Relaxed structures from a DFT study of gaseous MoO2Cl2(AsH3); name: (arsine)dichlorodioxomolybdenum

They can include metastable forms and fragments. An ion may have rearranged or come apart. Learned potentials proposed many of the starting structures.

The neutral form of MoO2Cl2(AsH3) (1 As, 2 Cl, 3 H, 1 Mo and 2 O atoms, singlet), relaxed in ωB97X-D3(BJ):
9
pbc="F F F"
Mo 1.445 0.176 -0.218
O 2.995 0.168 -0.818
O 1.53 0.961 1.24
Cl 0.466 1.502 -1.811
Cl 1.18 -2.082 0.075
As -1.36 -0.104 0.318
H -2.14 -0.835 -0.738
H -2.261 1.094 0.444
H -1.855 -0.88 1.508

The cation of MoO2Cl2(AsH3) (1 As, 2 Cl, 3 H, 1 Mo and 2 O atoms, charge +1, doublet), relaxed in ωB97X-D3(BJ):
9
pbc="F F F"
Mo -1.519 0.189 -0.95
O -0.824 -0.9 -1.966
O -0.387 0.456 0.31
Cl -1.888 2.063 -2.043
Cl -3.373 -0.678 -0.14
As 1.691 -0.347 0.917
H 2.851 -1.3 0.751
H 2.251 1.03 0.81
H 1.197 -0.513 2.312

The anion of MoO2Cl2(AsH3) (1 As, 2 Cl, 3 H, 1 Mo and 2 O atoms, charge -1, doublet), relaxed in ωB97X-D3(BJ):
9
pbc="F F F"
Mo 1.447 0.526 0.362
O 0.104 1.395 0.944
O 1.603 0.411 -1.325
Cl 1.499 -1.61 1.339
Cl 3.444 1.278 1.346
As -2.343 -0.069 -0.355
H -1.325 0.278 -1.415
H -1.438 -1.065 0.33
H -2.992 -1.145 -1.225

The neutral form of MoOCl2(AsH3) (1 As, 2 Cl, 3 H, 1 Mo and 1 O atoms, singlet), relaxed in ωB97X-D3(BJ):
8
pbc="F F F"
Mo -0.935 -1.085 -0.097
O -0.182 -2.087 -1.165
Cl -2.565 0.415 -0.77
Cl -0.916 -1.459 2.183
As 0.806 0.669 -0.071
H 1.035 1.499 -1.299
H 2.216 0.304 0.283
H 0.542 1.744 0.935

The cation of MoOCl2(AsH3) (1 As, 2 Cl, 3 H, 1 Mo and 1 O atoms, charge +1, doublet), relaxed in ωB97X-D3(BJ):
8
pbc="F F F"
Mo -0.973 -1.033 -0.062
O -0.248 -2.022 -1.137
Cl -2.557 0.333 -0.803
Cl -0.772 -1.51 2.096
As 0.827 0.742 -0.035
H 1.063 1.383 -1.36
H 2.159 0.242 0.41
H 0.502 1.865 0.89

The anion of MoOCl2(AsH3) (1 As, 2 Cl, 3 H, 1 Mo and 1 O atoms, charge -1, doublet), relaxed in ωB97X-D3(BJ):
8
pbc="F F F"
Mo -0.752 -1.106 -0.366
O 0.142 -2.243 -1.224
Cl -2.4 0.182 -1.554
Cl -1.389 -1.631 1.893
As 0.681 0.789 0.217
H 0.54 2.222 -0.291
H 2.084 0.577 -0.3
H 1.094 1.21 1.626

The neutral form of MoO2Cl(AsH3) (1 As, 1 Cl, 3 H, 1 Mo and 2 O atoms, doublet), relaxed in ωB97X-D3(BJ):
8
pbc="F F F"
Mo -0.818 0.615 1.021
O -1.711 1.851 0.294
O -1.631 -0.61 1.853
Cl 1.297 1.187 1.813
As 0.438 -0.543 -0.881
H 1.328 0.353 -1.68
H 1.404 -1.599 -0.453
H -0.308 -1.254 -1.967

The cation of MoO2Cl(AsH3) (1 As, 1 Cl, 3 H, 1 Mo and 2 O atoms, charge +1, singlet), relaxed in ωB97X-D3(BJ):
8
pbc="F F F"
Mo -0.818 0.532 0.911
O -1.783 1.476 -0.037
O -1.7 -0.781 1.382
Cl 0.269 1.584 2.52
As 0.75 -0.52 -0.881
H 1.605 0.468 -1.598
H 1.697 -1.54 -0.348
H -0.019 -1.22 -1.949

The anion of MoO2Cl(AsH3) (1 As, 1 Cl, 3 H, 1 Mo and 2 O atoms, charge -1, singlet), relaxed in ωB97X-D3(BJ):
8
pbc="F F F"
Mo -0.828 0.56 0.991
O -2.005 1.593 0.274
O -1.14 -0.609 2.218
Cl 1.205 1.805 1.502
As 0.427 -0.548 -0.822
H 1.873 -0.246 -1.231
H 0.604 -2.04 -0.711
H -0.137 -0.516 -2.221
